Relaxed structures from a DFT study of interstitial W at the Frank partial of interstitial type in Si (Fd-3m)

They can include metastable forms and reference structures, such as a clean host or a free molecule. Learned potentials proposed many of the starting structures, and made any amorphous part.

The defect in the dipole's cell (Si624W), relaxed in r2SCAN:
625
Lattice="20.0514 -20.3168 -0.0005 20.2121 20.3168 -0.0013 0 0 15.3992" pbc="T T T"
Si 25.357 -12.395 0.02
Si 18.646 -9.761 0.018
Si 14.117 -9.162 0.004
Si 20.894 -9.016 0.038
Si 14.135 -6.77 0.042
Si 25.559 6.788 0.044
Si 18.798 9.021 0.037
Si 25.58 9.183 0
Si 21.047 9.77 0.015
Si 14.334 12.4 0.021
Si 25.372 -10.053 0.057
Si 27.657 -9.526 0.1
Si 27.654 -7.146 0.115
Si 20.919 -6.667 0.076
Si 29.918 -6.567 0.129
Si 23.196 -5.986 0.096
Si 16.37 -5.898 0.067
Si 23.241 -3.615 0.134
Si 16.384 -3.518 0.117
Si 25.528 -2.937 0.135
Si 11.8 -2.811 0.12
Si 18.662 -2.738 0.127
Si 21.044 2.755 0.127
Si 27.931 2.868 0.108
Si 23.328 3.526 0.119
Si 16.454 3.605 0.138
Si 23.328 5.907 0.063
Si 16.496 5.981 0.098
Si 9.777 6.56 0.13
Si 18.774 6.67 0.076
Si 12.041 7.142 0.118
Si 12.038 9.523 0.101
Si 14.321 10.057 0.058
Si 29.934 -4.172 0.173
Si 25.555 -0.551 0.23
Si 18.704 -0.367 0.195
Si 20.976 0.386 0.207
Si 14.167 2.894 0.166
Si 9.758 4.163 0.176
Si 14.176 0.473 0.279
Si 11.915 -0.295 0.425
Si 27.825 0.222 0.431
Si 8.297 -1.338 1.473
Si 31.389 1.359 1.494
Si 6.01 -1.135 1.599
Si 33.675 1.154 1.617
Si 35.836 -1.943 1.745
Si 33.726 -1.108 1.668
Si 5.951 1.126 1.657
Si 3.841 1.955 1.742
Si 37.813 1.98 1.74
Si 22.084 18.35 1.734
Si 19.746 -19.147 1.756
Si 17.559 -15.995 1.84
Si 6.385 -4.765 1.841
Si 8.503 -3.633 1.84
Si 31.171 3.656 1.83
Si 33.296 4.784 1.838
Si 22.129 16.009 1.835
Si 19.936 19.159 1.754
Si 24.116 -16.062 1.871
Si 19.754 -15.204 1.857
Si 26.442 -13.253 1.944
Si 13.078 -13.206 1.868
Si 19.753 -12.873 1.899
Si 15.261 -12.231 1.889
Si 21.988 -12.146 1.92
Si 15.272 -9.873 1.926
Si 10.809 -9.572 1.891
Si 17.501 -9.018 1.946
Si 10.856 -7.193 1.888
Si 33.327 -4.73 1.898
Si 35.622 -4.244 1.87
Si 6.361 4.738 1.899
Si 28.842 7.216 1.884
Si 22.195 9.031 1.943
Si 28.888 9.594 1.889
Si 24.422 9.891 1.922
Si 17.704 12.155 1.919
Si 24.43 12.249 1.885
Si 19.938 12.884 1.896
Si 26.613 13.227 1.866
Si 13.249 13.26 1.945
Si 19.935 15.215 1.854
Si 28.74 -10.443 2.029
Si 22.01 -9.811 1.96
Si 24.286 -9.186 1.984
Si 31 -7.497 2.04
Si 24.308 -6.823 2.018
Si 17.52 -6.655 1.987
Si 26.589 -6.207 2.042
Si 12.978 -6.031 1.971
Si 19.783 -5.882 2.005
Si 12.968 -3.594 2.035
Si 19.818 -3.516 2.046
Si 15.229 -2.736 2.049
Si 24.488 2.749 2.038
Si 19.887 3.532 2.046
Si 26.738 3.614 2.015
Si 19.915 5.896 2.006
Si 26.725 6.049 1.967
Si 13.108 6.206 2.045
Si 22.178 6.669 1.983
Si 15.388 6.827 2.02
Si 8.694 7.494 2.04
Si 15.409 9.19 1.984
Si 17.684 9.819 1.959
Si 10.955 10.441 2.03
Si 26.623 -3.799 2.069
Si 28.899 -3.15 2.121
Si 22.109 -2.788 2.059
Si 22.156 -0.409 2.109
Si 17.567 0.423 2.125
Si 24.435 0.355 2.124
Si 17.598 2.799 2.065
Si 10.792 3.155 2.135
Si 13.072 3.799 2.081
Si 15.302 -0.34 2.178
Si 10.877 0.718 2.426
Si 28.826 -0.711 2.457
Si 8.825 -0.068 3.335
Si 30.869 0.088 3.362
Si 5.032 -1.925 3.547
Si 32.537 -1.582 3.593
Si 7.152 1.596 3.576
Si 34.655 1.942 3.561
Si 20.756 -18.343 3.686
Si 2.876 -1.158 3.651
Si 36.837 -1.142 3.669
Si 2.842 1.155 3.667
Si 36.808 1.172 3.655
Si 18.924 18.355 3.683
Si 20.83 -16.001 3.778
Si 23.047 -15.264 3.799
Si 16.46 -15.228 3.769
Si 23.078 -12.95 3.842
Si 16.429 -12.906 3.81
Si 18.642 -12.099 3.827
Si 11.954 -10.231 3.817
Si 9.707 -6.539 3.803
Si 5.18 -4.214 3.757
Si 9.727 -4.149 3.788
Si 32.245 -3.87 3.819
Si 7.445 3.88 3.82
Si 29.961 4.17 3.787
Si 34.502 4.232 3.755
Si 29.986 6.561 3.802
Si 32.121 7.722 3.796
Si 25.579 9.184 3.85
Si 27.74 10.252 3.815
Si 21.05 12.112 3.825
Si 27.784 12.616 3.794
Si 23.262 12.922 3.806
Si 16.614 12.959 3.841
Si 23.224 15.243 3.766
Si 16.642 15.273 3.797
Si 18.858 16.013 3.775
Si 25.357 -12.394 3.87
Si 25.373 -10.051 3.907
Si 18.648 -9.759 3.868
Si 27.658 -9.523 3.95
Si 14.116 -9.164 3.854
Si 20.897 -9.01 3.888
Si 14.134 -6.772 3.892
Si 20.923 -6.659 3.926
Si 23.202 -5.971 3.945
Si 16.369 -5.899 3.916
Si 23.332 5.91 3.909
Si 16.495 5.981 3.948
Si 18.773 6.671 3.927
Si 25.564 6.792 3.885
Si 18.798 9.022 3.887
Si 12.038 9.521 3.95
Si 21.046 9.771 3.865
Si 14.321 10.056 3.907
Si 14.335 12.4 3.869
Si 27.654 -7.141 3.964
Si 29.917 -6.557 3.977
Si 29.933 -4.157 4.017
Si 23.247 -3.595 3.984
Si 16.384 -3.518 3.966
Si 25.532 -2.885 4.003
Si 11.8 -2.812 3.97
Si 18.664 -2.738 3.974
Si 18.721 -0.366 4.033
Si 21.003 0.377 4.028
Si 21.044 2.75 3.971
Si 27.888 2.84 3.966
Si 14.166 2.894 4.016
Si 23.323 3.527 3.956
Si 16.453 3.605 3.987
Si 9.758 4.163 4.026
Si 9.777 6.559 3.98
Si 12.041 7.14 3.967
Si 25.522 -0.461 4.106
Si 14.174 0.473 4.129
Si 11.914 -0.295 4.276
Si 27.773 0.326 4.278
Si 8.298 -1.338 5.323
Si 31.395 1.359 5.343
Si 6.01 -1.135 5.449
Si 33.733 -1.111 5.524
Si 5.952 1.126 5.507
Si 33.68 1.151 5.465
Si 19.742 -19.146 5.607
Si 35.842 -1.944 5.597
Si 3.842 1.955 5.592
Si 37.808 1.98 5.593
Si 22.081 18.351 5.585
Si 19.933 19.159 5.606
Si 24.117 -16.062 5.72
Si 17.555 -15.995 5.689
Si 19.752 -15.204 5.706
Si 13.079 -13.206 5.719
Si 19.752 -12.872 5.748
Si 15.262 -12.231 5.739
Si 10.808 -9.573 5.741
Si 10.856 -7.194 5.737
Si 6.385 -4.766 5.691
Si 33.329 -4.731 5.746
Si 35.624 -4.245 5.72
Si 8.503 -3.633 5.69
Si 31.185 3.656 5.692
Si 6.362 4.738 5.748
Si 33.304 4.785 5.692
Si 28.838 7.215 5.736
Si 28.886 9.594 5.739
Si 24.429 12.249 5.735
Si 19.938 12.885 5.746
Si 26.613 13.225 5.715
Si 19.934 15.216 5.705
Si 22.127 16.01 5.685
Si 26.442 -13.253 5.794
Si 21.987 -12.145 5.769
Si 15.272 -9.873 5.776
Si 22.01 -9.81 5.81
Si 24.285 -9.183 5.833
Si 17.501 -9.018 5.796
Si 17.519 -6.656 5.837
Si 12.978 -6.031 5.82
Si 26.715 6.055 5.816
Si 22.18 6.668 5.83
Si 22.195 9.031 5.792
Si 15.409 9.191 5.834
Si 17.684 9.82 5.809
Si 24.421 9.893 5.771
Si 17.704 12.156 5.769
Si 13.251 13.259 5.794
Si 28.741 -10.443 5.877
Si 31.001 -7.497 5.883
Si 24.308 -6.819 5.867
Si 26.588 -6.201 5.89
Si 19.782 -5.882 5.855
Si 26.623 -3.792 5.922
Si 12.968 -3.594 5.884
Si 19.815 -3.518 5.896
Si 22.103 -2.787 5.912
Si 15.23 -2.736 5.898
Si 17.599 2.798 5.913
Si 24.469 2.75 5.892
Si 19.887 3.529 5.893
Si 26.724 3.62 5.883
Si 13.072 3.799 5.932
Si 19.917 5.893 5.853
Si 13.108 6.206 5.896
Si 15.388 6.827 5.87
Si 8.694 7.494 5.89
Si 10.955 10.441 5.877
Si 28.9 -3.148 5.977
Si 22.125 -0.41 5.968
Si 15.309 -0.341 6.023
Si 17.577 0.422 5.967
Si 24.388 0.353 6.008
Si 10.793 3.155 5.985
Si 28.816 -0.704 6.266
Si 10.878 0.718 6.276
Si 8.826 -0.069 7.185
Si 30.857 0.085 7.202
Si 5.032 -1.925 7.396
Si 32.528 -1.583 7.441
Si 7.153 1.596 7.426
Si 34.645 1.94 7.416
Si 20.756 -18.343 7.536
Si 2.876 -1.158 7.5
Si 36.833 -1.142 7.526
Si 2.842 1.155 7.517
Si 36.8 1.171 7.508
Si 18.921 18.355 7.537
Si 20.829 -16.001 7.626
Si 23.046 -15.263 7.647
Si 16.462 -15.228 7.62
Si 5.18 -4.214 7.606
Si 9.727 -4.149 7.638
Si 29.963 4.171 7.641
Si 34.504 4.232 7.609
Si 32.121 7.722 7.646
Si 27.784 12.616 7.644
Si 23.223 15.245 7.615
Si 16.64 15.274 7.649
Si 18.857 16.013 7.626
Si 16.428 -12.906 7.66
Si 23.077 -12.95 7.691
Si 25.357 -12.394 7.719
Si 18.642 -12.099 7.677
Si 11.954 -10.23 7.667
Si 18.648 -9.759 7.718
Si 14.116 -9.164 7.703
Si 20.897 -9.01 7.738
Si 14.134 -6.772 7.742
Si 9.707 -6.539 7.652
Si 32.249 -3.873 7.668
Si 7.445 3.88 7.67
Si 29.986 6.562 7.652
Si 25.559 6.794 7.736
Si 18.798 9.021 7.737
Si 25.578 9.186 7.699
Si 21.046 9.771 7.714
Si 27.74 10.252 7.665
Si 21.049 12.112 7.674
Si 14.335 12.4 7.72
Si 23.261 12.924 7.655
Si 16.613 12.96 7.692
Si 25.372 -10.051 7.755
Si 27.657 -9.523 7.798
Si 27.653 -7.141 7.811
Si 20.923 -6.659 7.776
Si 29.918 -6.568 7.822
Si 23.202 -5.971 7.795
Si 16.369 -5.899 7.766
Si 23.245 -3.595 7.834
Si 16.384 -3.518 7.816
Si 11.8 -2.812 7.819
Si 18.662 -2.738 7.825
Si 21.036 2.751 7.824
Si 27.884 2.845 7.826
Si 23.312 3.533 7.808
Si 16.456 3.604 7.838
Si 23.327 5.914 7.761
Si 16.496 5.98 7.797
Si 9.777 6.559 7.829
Si 18.774 6.669 7.775
Si 12.041 7.141 7.817
Si 12.038 9.522 7.799
Si 14.322 10.056 7.757
Si 29.94 -4.173 7.857
Si 25.53 -2.885 7.858
Si 18.711 -0.366 7.887
Si 20.985 0.379 7.886
Si 14.169 2.894 7.866
Si 9.758 4.162 7.875
Si 25.508 -0.462 7.969
Si 14.179 0.473 7.977
Si 11.917 -0.295 8.124
Si 27.758 0.326 8.094
Si 8.299 -1.338 9.172
Si 31.366 1.353 9.203
Si 6.011 -1.135 9.298
Si 33.657 1.151 9.317
Si 33.713 -1.111 9.379
Si 5.953 1.126 9.356
Si 3.843 1.955 9.441
Si 37.807 1.979 9.442
Si 22.082 18.35 9.435
Si 19.742 -19.147 9.456
Si 17.56 -15.995 9.538
Si 6.385 -4.764 9.54
Si 8.504 -3.633 9.539
Si 35.826 -1.942 9.451
Si 31.179 3.654 9.548
Si 33.301 4.786 9.543
Si 22.128 16.009 9.535
Si 19.935 19.159 9.456
Si 24.116 -16.062 9.57
Si 19.755 -15.204 9.555
Si 26.442 -13.254 9.643
Si 13.078 -13.205 9.569
Si 19.753 -12.872 9.598
Si 15.262 -12.23 9.589
Si 21.988 -12.145 9.619
Si 15.272 -9.873 9.625
Si 10.808 -9.572 9.591
Si 17.501 -9.018 9.646
Si 10.856 -7.193 9.587
Si 33.326 -4.731 9.6
Si 35.621 -4.244 9.571
Si 6.361 4.738 9.598
Si 28.838 7.215 9.587
Si 22.194 9.033 9.643
Si 28.886 9.594 9.589
Si 24.42 9.897 9.619
Si 17.704 12.155 9.619
Si 24.428 12.253 9.583
Si 19.938 12.884 9.596
Si 26.613 13.228 9.564
Si 13.25 13.259 9.644
Si 19.934 15.215 9.555
Si 28.741 -10.446 9.725
Si 22.01 -9.81 9.659
Si 24.286 -9.184 9.682
Si 31 -7.499 9.734
Si 24.308 -6.82 9.717
Si 17.519 -6.656 9.687
Si 26.589 -6.206 9.739
Si 12.978 -6.031 9.67
Si 19.782 -5.882 9.704
Si 12.968 -3.594 9.735
Si 19.816 -3.517 9.746
Si 15.229 -2.736 9.748
Si 24.469 2.747 9.733
Si 19.89 3.532 9.748
Si 26.712 3.62 9.745
Si 19.916 5.895 9.703
Si 26.715 6.056 9.664
Si 13.109 6.206 9.745
Si 22.176 6.67 9.683
Si 15.389 6.827 9.719
Si 8.694 7.493 9.738
Si 15.41 9.19 9.684
Si 17.684 9.819 9.659
Si 10.955 10.44 9.726
Si 26.622 -3.798 9.774
Si 28.91 -3.189 9.82
Si 22.104 -2.785 9.763
Si 22.128 -0.408 9.816
Si 17.573 0.423 9.821
Si 17.601 2.799 9.767
Si 10.793 3.155 9.835
Si 13.073 3.799 9.781
Si 15.306 -0.34 9.876
Si 24.39 0.357 9.876
Si 28.839 -0.742 10.032
Si 10.879 0.718 10.125
Si 8.827 -0.069 11.034
Si 30.834 0.096 11.083
Si 5.033 -1.925 11.245
Si 32.509 -1.58 11.302
Si 2.878 -1.158 11.35
Si 7.153 1.596 11.276
Si 34.64 1.939 11.262
Si 20.757 -18.343 11.384
Si 36.831 -1.143 11.374
Si 2.843 1.155 11.366
Si 36.796 1.171 11.354
Si 18.919 18.355 11.385
Si 20.829 -16.002 11.476
Si 23.046 -15.264 11.497
Si 16.466 -15.228 11.468
Si 23.077 -12.951 11.541
Si 16.43 -12.906 11.509
Si 18.642 -12.1 11.526
Si 11.954 -10.229 11.518
Si 9.708 -6.536 11.502
Si 5.181 -4.215 11.456
Si 9.728 -4.147 11.487
Si 32.243 -3.873 11.523
Si 7.445 3.881 11.519
Si 29.968 4.174 11.507
Si 34.51 4.231 11.454
Si 29.985 6.564 11.506
Si 32.121 7.724 11.497
Si 25.578 9.195 11.546
Si 27.741 10.258 11.513
Si 21.05 12.112 11.525
Si 27.785 12.62 11.493
Si 23.262 12.922 11.507
Si 16.613 12.96 11.541
Si 23.224 15.243 11.466
Si 16.641 15.274 11.498
Si 18.857 16.012 11.475
Si 25.356 -12.396 11.568
Si 25.372 -10.054 11.605
Si 18.648 -9.759 11.567
Si 27.657 -9.53 11.646
Si 14.116 -9.163 11.553
Si 20.896 -9.012 11.587
Si 14.134 -6.771 11.592
Si 20.922 -6.661 11.626
Si 23.2 -5.974 11.645
Si 16.369 -5.898 11.616
Si 27.913 2.821 11.643
Si 23.329 5.911 11.609
Si 16.496 5.981 11.648
Si 18.774 6.67 11.626
Si 25.553 6.806 11.575
Si 18.798 9.021 11.587
Si 12.038 9.522 11.649
Si 21.046 9.771 11.566
Si 14.321 10.056 11.607
Si 14.334 12.4 11.57
Si 27.655 -7.152 11.657
Si 29.917 -6.568 11.674
Si 29.934 -4.175 11.727
Si 23.247 -3.598 11.682
Si 16.384 -3.518 11.666
Si 25.534 -2.901 11.717
Si 11.8 -2.811 11.669
Si 18.663 -2.738 11.675
Si 18.713 -0.366 11.74
Si 20.989 0.384 11.731
Si 21.051 2.754 11.677
Si 14.167 2.895 11.716
Si 23.337 3.529 11.651
Si 16.454 3.605 11.688
Si 9.758 4.163 11.725
Si 9.777 6.559 11.679
Si 12.041 7.141 11.666
Si 25.486 -0.496 11.822
Si 14.176 0.474 11.828
Si 27.865 0.258 11.854
Si 11.915 -0.294 11.975
Si 8.299 -1.338 13.022
Si 6.011 -1.135 13.148
Si 31.38 1.362 13.071
Si 33.714 -1.11 13.23
Si 5.953 1.126 13.206
Si 33.667 1.152 13.172
Si 19.742 -19.147 13.303
Si 35.826 -1.943 13.299
Si 3.843 1.955 13.291
Si 37.807 1.979 13.288
Si 22.083 18.35 13.284
Si 19.936 19.159 13.303
Si 24.117 -16.062 13.42
Si 17.558 -15.996 13.389
Si 19.753 -15.205 13.406
Si 13.084 -13.2 13.417
Si 19.751 -12.874 13.448
Si 15.266 -12.227 13.438
Si 10.811 -9.562 13.441
Si 10.858 -7.187 13.437
Si 6.385 -4.765 13.39
Si 33.328 -4.731 13.449
Si 35.622 -4.245 13.421
Si 8.504 -3.633 13.389
Si 31.207 3.662 13.392
Si 6.361 4.738 13.448
Si 33.318 4.792 13.389
Si 28.843 7.239 13.435
Si 28.89 9.611 13.438
Si 24.43 12.249 13.436
Si 19.938 12.884 13.446
Si 26.614 13.226 13.415
Si 19.934 15.215 13.404
Si 22.128 16.009 13.385
Si 26.442 -13.253 13.493
Si 21.986 -12.148 13.468
Si 15.274 -9.871 13.475
Si 22.007 -9.813 13.509
Si 24.283 -9.19 13.532
Si 17.503 -9.016 13.496
Si 17.521 -6.654 13.537
Si 12.979 -6.027 13.52
Si 26.713 6.095 13.504
Si 22.181 6.666 13.533
Si 22.196 9.029 13.493
Si 15.409 9.191 13.534
Si 17.684 9.82 13.509
Si 24.422 9.892 13.472
Si 17.704 12.155 13.469
Si 13.249 13.259 13.495
Si 28.74 -10.444 13.577
Si 30.999 -7.498 13.587
Si 24.304 -6.829 13.566
Si 26.588 -6.228 13.584
Si 19.784 -5.88 13.555
Si 26.621 -3.832 13.615
Si 12.969 -3.592 13.584
Si 19.817 -3.514 13.595
Si 22.111 -2.791 13.614
Si 15.23 -2.735 13.598
Si 17.601 2.8 13.615
Si 24.488 2.781 13.594
Si 19.891 3.531 13.596
Si 26.738 3.681 13.578
Si 13.072 3.8 13.631
Si 19.918 5.894 13.554
Si 13.108 6.207 13.595
Si 15.388 6.827 13.569
Si 8.694 7.494 13.589
Si 10.955 10.44 13.578
Si 28.887 -3.18 13.687
Si 22.094 -0.405 13.687
Si 15.306 -0.339 13.725
Si 24.355 0.33 13.694
Si 17.573 0.423 13.672
Si 10.793 3.156 13.685
W 26.754 1.097 13.753
Si 28.839 -0.773 13.945
Si 10.877 0.718 13.975
Si 8.825 -0.068 14.885
Si 30.827 0.089 14.923
Si 5.033 -1.925 15.095
Si 32.509 -1.579 15.149
Si 7.152 1.596 15.126
Si 34.654 1.942 15.113
Si 20.756 -18.343 15.232
Si 2.877 -1.158 15.199
Si 36.837 -1.142 15.219
Si 2.842 1.155 15.215
Si 36.807 1.171 15.205
Si 18.923 18.355 15.233
Si 20.829 -16.001 15.326
Si 23.046 -15.264 15.348
Si 16.465 -15.228 15.32
Si 5.181 -4.214 15.306
Si 9.727 -4.148 15.338
Si 29.964 4.189 15.311
Si 34.509 4.232 15.31
Si 29.992 6.573 15.345
Si 32.125 7.729 15.343
Si 27.784 12.618 15.345
Si 23.224 15.244 15.315
Si 16.641 15.274 15.348
Si 18.857 16.012 15.325
Si 23.077 -12.951 15.391
Si 16.429 -12.907 15.36
Si 18.641 -12.101 15.377
Si 11.957 -10.225 15.365
Si 9.708 -6.537 15.352
Si 32.244 -3.871 15.369
Si 7.445 3.881 15.369
Si 27.74 10.254 15.366
Si 21.05 12.111 15.374
Si 23.262 12.922 15.356
Si 16.613 12.96 15.391
